Relaxed structures from a DFT study of these cases:
- an N dangling bond (backed by two Si) with added H near the interface of Si3N4 on Si(001)
- an N dangling bond (backed by two Si) near the interface of Si3N4 on Si(001)

They can include metastable forms and reference structures, such as a clean host or a free molecule. Learned potentials proposed many of the starting structures, and made any amorphous part.

A periodic cell (H18N72Si163, charge +2), relaxed in r2SCAN:
253
Lattice="11.5491 0 0 0 11.5491 0 0.5542 0.4135 28.1478" pbc="T T T"
N 6.844 3.532 0.026
N 11.397 5.038 0.084
Si 6.568 8.952 0.054
N 6.553 10.64 0.12
H 0.088 6.006 0.267
N 4.029 3.947 0.472
N 4.15 0.219 0.558
Si 9.712 0.461 0.795
Si 9.927 4.545 0.981
Si 9.734 8.466 0.954
Si 2.468 3.471 1.152
Si 5.635 3.8 1.224
Si 2.542 11.523 1.231
Si 2.812 7.718 1.331
Si 5.636 11.416 1.41
Si 5.211 7.827 1.549
Si 9.968 2.361 2.225
Si 2.12 5.66 2.357
Si 9.767 6.381 2.374
Si 5.884 5.802 2.521
Si 9.635 10.198 2.474
Si 5.986 1.914 2.582
Si 2.158 9.636 2.569
Si 2.262 1.804 2.705
Si 5.713 9.676 2.928
Si 8.032 2.15 3.731
Si 0.175 6.04 3.711
Si 0.198 2.135 3.798
Si 7.875 6.036 3.782
Si 0.096 9.874 3.767
Si 3.964 5.756 3.9
Si 7.826 9.837 3.946
Si 4.14 1.921 4.061
Si 3.833 9.723 4.216
Si 0.176 4.091 5.125
Si 7.928 4.061 5.133
Si 0.159 7.915 5.143
Si 0.159 0.208 5.202
Si 7.891 0.254 5.23
Si 7.849 7.877 5.243
Si 4.045 3.91 5.32
Si 3.942 7.689 5.319
Si 3.996 0.106 5.495
Si 9.824 4.033 6.541
Si 9.804 0.16 6.612
Si 2.057 4.009 6.579
Si 6.02 4.005 6.586
Si 2.014 7.829 6.614
Si 5.924 7.822 6.598
Si 9.804 7.846 6.557
Si 2.006 0.181 6.696
Si 6.004 0.162 6.685
Si 9.807 2.119 7.947
Si 9.808 5.937 7.943
Si 2.03 2.126 8.002
Si 5.971 2.107 8.003
Si 2.048 5.917 7.964
Si 5.963 5.922 7.967
Si 2.061 9.744 7.98
Si 5.963 9.734 7.979
Si 9.802 9.748 7.963
Si 3.995 2.118 9.316
Si 4 5.938 9.291
Si 7.884 5.941 9.319
Si 11.707 5.914 9.345
Si 4.011 9.746 9.312
Si 7.875 9.713 9.346
Si 7.901 2.099 9.35
Si 11.686 2.109 9.382
Si 11.715 9.716 9.362
Si 4.007 11.691 10.617
Si 3.979 4.05 10.681
Si 7.848 4.048 10.698
Si 11.7 4.042 10.746
Si 4.007 7.823 10.71
Si 7.896 11.67 10.654
Si 11.73 11.673 10.665
Si 7.869 7.81 10.761
Si 11.726 7.794 10.763
Si 5.932 0.182 11.951
Si 5.891 4.077 12.04
Si 9.826 11.592 12.02
Si 2.115 11.683 12.015
Si 9.757 4.039 12.059
Si 2.095 4.054 12.101
Si 2.116 7.799 12.144
Si 5.907 7.811 12.114
Si 9.803 7.766 12.132
Si 9.781 2.029 13.226
Si 2.141 2.071 13.346
Si 5.883 2.116 13.295
Si 5.982 9.832 13.319
Si 2.123 9.779 13.425
Si 9.865 9.685 13.472
Si 2.112 5.904 13.618
Si 5.843 5.904 13.572
Si 9.736 5.875 13.562
Si 7.852 1.991 14.508
Si 11.694 1.983 14.533
Si 7.869 9.722 14.707
Si 4.095 9.942 14.7
Si 4.034 2.197 14.757
Si 7.766 5.825 14.927
Si 11.682 5.806 14.928
Si 11.828 9.663 14.924
Si 3.989 5.891 15.154
Si 7.825 11.712 15.933
Si 7.891 3.715 16.045
Si 11.59 11.748 16.012
Si 4.016 0.317 16.115
Si 11.704 3.726 16.058
Si 7.641 7.855 16.15
Si 4.075 8.139 16.191
Si 11.563 7.669 16.377
Si 4.013 3.799 16.548
H 9.614 9.773 17.091
Si 1.962 0.438 17.31
Si 9.647 0.675 17.307
Si 9.805 3.144 17.284
Si 2.199 9.009 17.261
Si 9.542 8.303 17.382
Si 6.006 11.723 17.403
Si 6.209 3.187 17.593
Si 5.91 8.55 17.628
Si 1.823 3.379 17.681
N 1.183 7.712 17.736
N 6.062 10.18 18.24
N 2.007 10.456 18.156
N 6.272 1.559 18.471
N 1.64 1.752 18.456
N 9.846 4.038 18.855
N 6.711 4.303 18.884
N 1.376 4.596 18.879
H 6.813 10.18 18.943
N 6.07 7.551 19.069
H 7.034 7.244 19.195
N 4.138 5.286 19.365
Si 1.035 7.526 19.424
Si 9.915 11.18 19.428
N 11.126 9.914 19.492
Si 8.273 4.061 19.646
H 11.112 7.316 19.622
Si 11.379 4.317 19.736
Si 9.818 8.72 19.671
Si 1.232 10.289 19.728
Si 0.792 1.454 20.012
Si 5.393 4.266 20.032
Si 5.026 6.66 20.036
Si 2.553 5.079 20.101
N 10.69 0.933 20.172
Si 6.468 1.699 20.222
N 1.877 8.844 20.194
N 8.755 10.117 20.173
H 10.059 1.714 20.313
N 1.816 6.519 20.524
N 7.901 2.604 20.581
N 0.528 2.999 20.626
N 5.207 2.79 20.759
H 6.219 8.937 20.85
H 4.045 10.422 20.818
N 1.602 11.623 20.767
N 9.198 7.774 21.007
N 8.39 5.037 21.096
N 10.973 5.132 21.251
N 5.757 5.495 21.257
N 4.179 7.307 21.339
Si 2.587 7.859 21.352
N 6.007 0.606 21.503
H 6.743 5.547 21.559
Si 8.333 9.256 21.64
N 3.083 4.521 21.721
Si 9.591 6.181 21.697
N 6.609 9.285 21.724
N 3.99 10.481 21.837
Si 11.279 3.536 22.022
Si 8.379 3.551 21.976
Si 4.918 1.83 22.174
Si 4.246 5.777 22.243
Si 2.663 11.562 22.199
N 3.195 1.668 22.288
Si 5.697 10.62 22.302
N 9.845 2.771 22.377
H 11.522 8.869 22.567
Si 2.527 3.2 22.764
H 11.011 11.611 22.789
N 2.321 8.198 22.942
N 11.261 7.978 22.98
N 0.858 3.106 23.182
N 8.95 9.542 23.259
N 9.301 6.406 23.429
N 8.008 3.803 23.668
N 5.456 2.052 23.819
Si 1.102 7.473 23.837
Si 9.804 8.081 23.844
N 2.11 10.915 23.756
N 10.895 11.53 23.799
N 8.238 0.955 23.854
Si 9.139 2.411 23.903
N 4.276 5.947 23.916
N 1.41 5.839 24.028
N 6.055 10.848 23.999
H 4.448 7.965 24.127
Si 2.658 9.299 24.213
Si 9.237 11.088 24.193
N 3.122 3.575 24.309
Si 6.605 0.896 24.458
H 0.641 5.331 24.466
Si 8.408 5.309 24.488
N 4.29 8.856 24.587
Si 2.842 5.229 24.746
Si 12.022 2.792 24.81
Si 0.809 11.581 24.757
N 7.067 6.293 24.889
N 10.32 2.534 25.05
Si 4.467 2.81 25.065
Si 5.526 5.644 25.054
N 1.406 8.48 25.222
Si 5.543 9.772 25.264
N 1.312 1.525 25.507
N 10.112 8.411 25.545
N 5.238 4.145 25.799
N 11.972 4.142 25.858
N 8.819 10.849 25.861
N 9.114 4.854 26.014
N 11.918 10.735 26.122
N 6.577 1.013 26.191
Si 10.344 3.731 26.248
Si 11.687 9.056 26.226
N 3.923 1.741 26.297
N 6.987 8.845 26.264
Si 8.827 9.234 26.355
N 2.824 5.362 26.474
Si 6.791 7.089 26.451
N 4.726 10.579 26.491
N 5.21 6.53 26.573
Si 2.307 1.734 26.936
Si 8.003 0.397 27.042
Si 5.028 0.632 26.989
H 4.028 10.036 26.983
Si 4.446 5.076 27.085
Si 1.42 4.601 27.15
H 10.356 3.243 27.623
Si 8.584 5.069 27.688
N 7.817 6.583 27.683
Si 12.001 11.087 27.81
N 9.037 1.347 27.896
N 2.058 3.203 27.92
H 2.987 8.302 28.045
N 11.614 9.254 27.994
N 2.035 11.901 27.982
H 7.738 2.977 28.121
H 8.405 7.307 28.085
N 8.849 9.006 28.058

A periodic cell (H18N72Si163, charge +2), relaxed in r2SCAN:
253
Lattice="11.5491 0 0 0 11.5491 0 0.5542 0.4135 28.1478" pbc="T T T"
N 6.85 3.53 0.023
N 11.402 5.051 0.082
Si 6.594 8.951 0.072
N 6.585 10.639 0.135
H 0.088 6.02 0.261
N 4.039 3.954 0.442
N 4.174 0.248 0.561
Si 9.73 0.47 0.803
Si 9.934 4.556 0.983
Si 9.749 8.467 0.967
Si 2.481 3.493 1.142
Si 5.634 3.806 1.212
Si 2.567 11.543 1.238
Si 2.82 7.736 1.326
Si 5.656 11.425 1.413
Si 5.218 7.835 1.552
Si 9.976 2.374 2.228
Si 2.128 5.677 2.349
Si 9.776 6.388 2.378
Si 5.886 5.808 2.516
Si 9.639 10.208 2.476
Si 5.992 1.927 2.582
Si 2.169 9.652 2.568
Si 2.275 1.828 2.701
Si 5.714 9.685 2.93
Si 8.036 2.166 3.73
Si 0.185 6.052 3.709
Si 0.208 2.149 3.796
Si 7.876 6.048 3.775
Si 0.103 9.887 3.765
Si 3.967 5.768 3.896
Si 7.827 9.849 3.946
Si 4.146 1.933 4.062
Si 3.836 9.733 4.22
Si 0.18 4.106 5.121
Si 7.926 4.077 5.127
Si 0.163 7.927 5.141
Si 0.162 0.222 5.198
Si 7.889 0.268 5.225
Si 7.847 7.888 5.239
Si 4.045 3.925 5.317
Si 3.941 7.698 5.32
Si 3.994 0.119 5.495
Si 9.822 4.052 6.528
Si 9.801 0.174 6.603
Si 2.056 4.023 6.576
Si 6.02 4.022 6.58
Si 2.012 7.84 6.616
Si 5.923 7.833 6.596
Si 9.802 7.858 6.551
Si 2.004 0.193 6.696
Si 6.003 0.174 6.682
Si 9.796 2.14 7.927
Si 9.801 5.949 7.937
Si 2.022 2.14 7.997
Si 5.963 2.123 7.992
Si 2.041 5.927 7.966
Si 5.958 5.934 7.966
Si 5.958 9.745 7.973
Si 2.054 9.757 7.981
Si 9.794 9.761 7.954
Si 3.988 2.134 9.306
Si 7.894 2.12 9.333
Si 3.996 5.946 9.29
Si 11.694 5.923 9.341
Si 7.88 5.952 9.318
Si 7.869 9.725 9.34
Si 4.007 9.757 9.309
Si 11.668 2.132 9.362
Si 11.702 9.732 9.358
Si 4 0.159 10.605
Si 7.881 11.693 10.629
Si 11.7 11.702 10.641
Si 3.968 4.056 10.681
Si 7.833 4.058 10.696
Si 11.678 4.051 10.743
Si 4.001 7.831 10.706
Si 7.861 7.823 10.759
Si 11.709 7.805 10.755
Si 5.93 0.208 11.936
Si 5.878 4.083 12.045
Si 9.798 11.619 12.004
Si 2.087 11.72 11.972
Si 9.735 4.044 12.063
Si 2.074 4.064 12.092
Si 2.102 7.806 12.127
Si 5.9 7.817 12.113
Si 9.792 7.773 12.138
Si 9.744 2.038 13.24
Si 2.128 2.084 13.339
Si 5.872 2.124 13.31
Si 5.981 9.855 13.29
Si 9.836 9.716 13.447
Si 2.09 9.816 13.353
Si 2.087 5.909 13.607
Si 5.824 5.906 13.576
Si 9.712 5.875 13.569
Si 11.675 1.972 14.516
Si 7.827 1.999 14.554
Si 4.059 10.004 14.604
Si 7.852 9.731 14.707
Si 4.016 2.22 14.765
Si 7.742 5.817 14.944
Si 11.663 5.798 14.93
Si 11.822 9.668 14.887
Si 3.954 5.912 15.144
Si 11.685 3.701 16.047
Si 7.807 11.701 15.964
Si 11.588 11.744 16.011
Si 3.993 0.324 16.106
Si 7.87 3.715 16.109
Si 7.563 7.863 16.139
Si 3.961 8.214 16.052
Si 11.462 7.699 16.321
Si 4.011 3.804 16.58
Si 2.063 9.148 17.072
H 9.571 9.723 17.191
Si 1.947 0.417 17.335
Si 9.651 0.629 17.325
Si 9.811 3.103 17.3
Si 9.466 8.234 17.391
Si 5.974 11.718 17.424
Si 5.751 8.57 17.517
Si 6.2 3.222 17.698
Si 1.791 3.309 17.664
N 1.019 7.948 17.654
N 5.963 10.154 18.241
N 2.013 10.457 18.199
N 6.255 1.544 18.506
N 1.616 1.706 18.477
H 6.322 6.647 18.656
N 5.644 7.4 18.794
N 9.89 3.949 18.889
N 1.327 4.459 18.888
H 6.727 10.091 18.928
N 6.799 4.295 18.993
N 2.644 6.554 19.271
Si 1.316 7.523 19.278
N 4.337 4.964 19.435
Si 9.932 11.104 19.446
Si 4.306 6.702 19.577
N 11.139 9.82 19.552
Si 8.345 3.991 19.7
Si 9.804 8.661 19.67
Si 11.4 4.231 19.77
H 11.604 6.982 19.819
Si 1.246 10.199 19.76
Si 2.67 4.946 19.896
Si 0.774 1.392 20.031
N 10.682 0.849 20.22
N 8.746 10.046 20.169
Si 6.462 1.645 20.256
Si 5.601 4.281 20.312
N 1.963 8.784 20.307
H 10.044 1.624 20.381
N 7.908 2.532 20.645
N 0.525 2.912 20.677
N 5.245 2.723 20.826
H 4.121 10.541 20.757
N 1.594 11.558 20.795
N 9.273 7.718 21.026
H 6.208 8.66 20.989
N 8.466 4.977 21.12
N 4.195 7.262 21.248
N 11.063 5.107 21.268
N 5.926 0.476 21.498
Si 3.125 8.551 21.541
N 2.92 4.615 21.648
Si 9.641 6.122 21.71
Si 8.378 9.178 21.651
N 3.939 10.251 21.729
N 5.764 5.179 21.767
N 6.644 9.155 21.766
H 6.521 5.842 21.86
Si 8.356 3.531 22.028
Si 11.284 3.495 22.053
Si 4.929 1.779 22.203
Si 4.211 5.796 22.219
Si 2.607 11.559 22.225
N 3.198 1.631 22.276
Si 5.77 10.513 22.326
N 9.844 2.757 22.413
H 11.54 8.869 22.492
Si 2.508 3.223 22.698
H 11.032 11.63 22.803
N 11.329 8.006 22.982
N 2.437 8.317 23.012
N 0.868 3.082 23.207
N 8.991 9.517 23.259
N 9.359 6.382 23.445
N 8.024 3.776 23.726
N 5.465 1.997 23.833
Si 1.186 7.524 23.799
Si 9.867 8.06 23.846
N 2.158 10.938 23.807
N 10.925 11.525 23.812
N 8.257 0.931 23.858
Si 9.154 2.398 23.939
N 4.197 6.048 23.919
N 1.418 5.879 24
N 6.085 10.803 24.007
N 3.168 3.603 24.22
Si 9.265 11.069 24.196
H 4.394 7.913 24.323
H 0.604 5.4 24.372
Si 2.688 9.337 24.368
Si 6.628 0.871 24.466
Si 8.416 5.302 24.498
Si 2.834 5.247 24.721
N 4.322 8.868 24.672
Si 12.03 2.798 24.831
Si 0.824 11.601 24.785
N 7.069 6.301 24.866
Si 4.477 2.825 25.03
Si 5.501 5.677 24.988
N 10.334 2.519 25.089
N 1.432 8.474 25.261
Si 5.596 9.763 25.324
N 1.33 1.541 25.53
N 10.143 8.403 25.554
N 5.246 4.169 25.745
N 11.979 4.162 25.851
N 8.841 10.834 25.865
N 9.126 4.865 26.029
N 11.945 10.735 26.139
N 6.606 1.008 26.194
Si 11.701 9.054 26.249
N 3.94 1.78 26.296
Si 10.356 3.744 26.259
N 7.004 8.841 26.276
Si 6.792 7.075 26.436
Si 8.849 9.22 26.36
N 2.828 5.345 26.453
N 5.205 6.542 26.542
N 4.756 10.614 26.508
Si 5.047 0.672 26.992
Si 2.327 1.755 26.951
Si 4.459 5.078 27.047
H 4.069 10.071 27.017
Si 8.031 11.94 27.049
Si 1.425 4.612 27.145
H 10.387 3.271 27.641
Si 8.587 5.072 27.694
N 7.806 6.58 27.681
Si 12.026 11.096 27.827
N 9.064 1.35 27.889
N 2.056 3.217 27.93
H 3 8.323 28.039
N 11.631 9.26 28.011
N 2.062 11.913 27.988
H 7.748 2.977 28.125
H 8.396 7.306 28.078
N 8.869 8.992 28.063

A periodic cell (H18N72Si163), relaxed in r2SCAN:
253
Lattice="11.5491 0 0 0 11.5491 0 0.5542 0.4135 28.1478" pbc="T T T"
N 6.863 3.529 0.03
Si 6.557 8.948 0.026
N 11.403 5.022 0.098
N 6.554 10.637 0.112
H 0.107 5.989 0.268
N 4.038 3.925 0.47
N 4.156 0.218 0.564
Si 9.707 0.459 0.79
Si 9.919 4.558 0.977
Si 9.71 8.474 0.968
Si 2.48 3.452 1.146
Si 5.643 3.795 1.215
Si 2.55 11.514 1.23
Si 2.815 7.72 1.327
Si 5.646 11.411 1.401
Si 5.212 7.833 1.54
Si 9.963 2.368 2.214
Si 2.125 5.659 2.344
Si 9.767 6.392 2.374
Si 5.885 5.808 2.507
Si 9.628 10.209 2.483
Si 5.992 1.912 2.575
Si 2.164 9.634 2.574
Si 2.266 1.797 2.705
Si 5.716 9.678 2.924
Si 8.035 2.16 3.725
Si 0.182 6.054 3.7
Si 0.199 2.145 3.786
Si 7.873 6.049 3.772
Si 0.098 9.882 3.765
Si 3.967 5.77 3.888
Si 7.823 9.849 3.953
Si 4.146 1.928 4.055
Si 3.842 9.734 4.217
Si 0.182 4.106 5.11
Si 7.93 4.077 5.118
Si 0.168 7.925 5.141
Si 0.165 0.222 5.194
Si 7.894 0.269 5.228
Si 7.853 7.886 5.241
Si 4.048 3.925 5.302
Si 3.951 7.7 5.317
Si 4.006 0.12 5.494
Si 9.83 4.057 6.52
Si 9.811 0.179 6.604
Si 2.063 4.029 6.565
Si 6.021 4.03 6.562
Si 2.022 7.847 6.613
Si 5.932 7.838 6.6
Si 9.811 7.86 6.554
Si 2.013 0.202 6.69
Si 6.013 0.186 6.687
Si 9.817 2.149 7.923
Si 9.816 5.95 7.938
Si 5.98 2.147 7.984
Si 2.04 2.152 7.99
Si 2.056 5.933 7.959
Si 5.971 5.932 7.96
Si 2.069 9.767 7.976
Si 5.975 9.755 7.976
Si 9.809 9.768 7.954
Si 7.913 2.149 9.322
Si 4.011 2.155 9.298
Si 7.891 5.949 9.313
Si 11.715 5.934 9.341
Si 4.012 5.958 9.285
Si 7.887 9.739 9.342
Si 4.022 9.775 9.306
Si 11.692 2.147 9.36
Si 11.72 9.745 9.356
Si 4.023 0.184 10.598
Si 7.897 0.182 10.608
Si 11.724 0.169 10.641
Si 4.004 4.074 10.681
Si 7.887 4.069 10.717
Si 11.72 4.064 10.747
Si 4.02 7.847 10.699
Si 7.878 7.819 10.742
Si 11.732 7.819 10.752
Si 5.955 0.222 11.927
Si 2.119 0.198 11.97
Si 5.92 4.087 12.043
Si 9.802 11.67 11.977
Si 2.12 4.082 12.099
Si 9.802 4.075 12.098
Si 2.128 7.832 12.125
Si 5.923 7.83 12.101
Si 9.802 7.787 12.114
Si 5.889 2.129 13.311
Si 9.814 2.062 13.271
Si 2.096 9.848 13.349
Si 5.989 9.868 13.283
Si 2.154 2.105 13.353
Si 9.805 9.756 13.369
Si 2.148 5.934 13.604
Si 5.891 5.916 13.561
Si 9.812 5.925 13.601
Si 7.859 2.026 14.527
Si 11.738 2.027 14.594
Si 4.076 10.01 14.6
Si 7.866 9.741 14.694
Si 11.723 9.784 14.721
Si 4.034 2.194 14.788
Si 7.817 5.844 14.925
Si 11.775 5.93 14.994
Si 4.038 5.911 15.118
Si 7.864 11.731 15.926
Si 4.137 8.196 16.01
Si 11.656 11.733 16.024
Si 4.025 0.288 16.132
Si 7.878 3.745 16.079
Si 11.73 3.795 16.096
Si 7.81 7.858 16.17
Si 11.857 7.985 16.25
Si 4.006 3.805 16.572
H 9.627 9.795 17.111
Si 9.698 0.689 17.284
Si 9.81 3.161 17.282
Si 9.773 8.315 17.332
Si 2.37 8.702 17.411
Si 6.043 11.739 17.388
Si 2.005 11.798 17.407
Si 5.953 8.599 17.457
Si 6.181 3.245 17.646
Si 1.82 3.313 17.732
N 6.091 10.17 18.196
N 2.135 10.26 18.27
N 6.287 1.583 18.449
N 1.644 1.65 18.483
N 2.797 7.463 18.57
N 9.821 4.011 18.865
N 6.661 4.383 18.938
N 1.357 4.535 18.934
H 6.381 6.729 18.92
H 11.607 7.179 18.867
N 5.746 7.535 18.999
H 6.782 10.147 18.96
N 4.045 5.136 19.434
N 11.152 9.904 19.416
Si 9.94 11.164 19.396
Si 4.124 6.854 19.503
Si 1.353 7.345 19.545
Si 9.834 8.734 19.639
Si 8.242 4.085 19.666
Si 11.344 4.259 19.759
H 6.063 8.093 19.84
Si 1.251 10.164 19.8
Si 0.794 1.377 20.055
N 8.773 10.092 20.102
N 10.681 0.887 20.21
Si 6.421 1.696 20.217
Si 5.394 4.324 20.202
Si 2.477 4.895 20.267
H 10.056 1.662 20.404
N 7.832 2.637 20.595
N 1.622 8.738 20.557
N 5.116 2.731 20.697
N 0.523 2.939 20.655
N 1.748 6.337 20.812
N 1.594 11.544 20.811
H 3.981 10.226 20.869
N 9.309 7.764 20.973
N 8.403 5.057 21.08
N 4.132 7.182 21.229
N 10.96 5.074 21.265
N 5.979 0.564 21.474
H 6.52 5.838 21.639
Si 2.553 7.737 21.559
N 6.607 9.225 21.583
Si 8.262 9.234 21.582
N 5.788 5.139 21.672
Si 9.602 6.168 21.675
N 3.102 4.381 21.81
N 3.985 10.394 21.876
Si 11.255 3.493 22.043
Si 8.312 3.595 21.985
Si 4.89 1.784 22.143
Si 4.285 5.708 22.237
Si 5.742 10.501 22.208
Si 2.669 11.471 22.233
N 3.173 1.581 22.35
N 9.792 2.774 22.368
H 11.596 8.771 22.513
Si 2.511 3.106 22.834
H 11.032 11.552 22.794
N 11.309 7.964 23.056
N 2.399 8.078 23.139
N 0.826 3.047 23.215
N 8.968 9.529 23.222
N 9.289 6.415 23.41
N 7.997 3.805 23.694
N 8.222 0.933 23.837
N 5.443 2.027 23.802
Si 9.809 8.089 23.82
N 2.099 10.839 23.811
N 10.891 11.519 23.803
Si 9.104 2.401 23.89
N 4.216 5.943 23.933
Si 1.095 7.429 23.959
N 6.044 10.807 23.967
N 1.357 5.785 24.101
H 4.437 7.93 24.219
Si 9.222 11.062 24.158
Si 2.668 9.25 24.333
Si 6.582 0.854 24.414
N 3.086 3.525 24.372
H 0.594 5.265 24.523
Si 8.393 5.324 24.469
N 4.295 8.809 24.705
Si 11.984 2.739 24.837
Si 2.824 5.196 24.756
Si 0.794 11.536 24.77
N 7.043 6.294 24.886
Si 5.498 5.632 25.027
N 10.276 2.509 25.06
Si 4.474 2.785 25.06
N 1.403 8.434 25.346
Si 5.556 9.774 25.256
N 1.292 1.482 25.53
N 10.097 8.39 25.554
N 5.241 4.127 25.793
N 8.812 10.833 25.845
N 11.944 4.075 25.906
N 9.112 4.88 26.005
N 11.88 10.716 26.146
N 6.576 0.996 26.166
Si 10.301 3.715 26.243
N 3.926 1.724 26.307
N 6.986 8.834 26.281
Si 11.654 9.037 26.266
Si 8.819 9.222 26.346
Si 6.771 7.072 26.443
N 2.815 5.327 26.494
N 4.753 10.57 26.51
N 5.198 6.506 26.579
Si 2.308 1.71 26.934
Si 5.04 0.624 26.986
H 4.049 10.021 26.984
Si 8.001 11.933 27.013
Si 4.445 5.05 27.074
Si 1.415 4.566 27.163
H 10.249 3.25 27.627
Si 8.585 5.081 27.675
N 7.794 6.581 27.691
Si 11.995 11.076 27.823
N 9.029 1.324 27.892
N 2.057 3.172 27.941
H 2.983 8.316 28.046
N 11.6 9.251 28.034
N 2.037 11.878 27.992
H 7.754 2.974 28.117
H 8.392 7.311 28.068
N 8.841 9.002 28.061
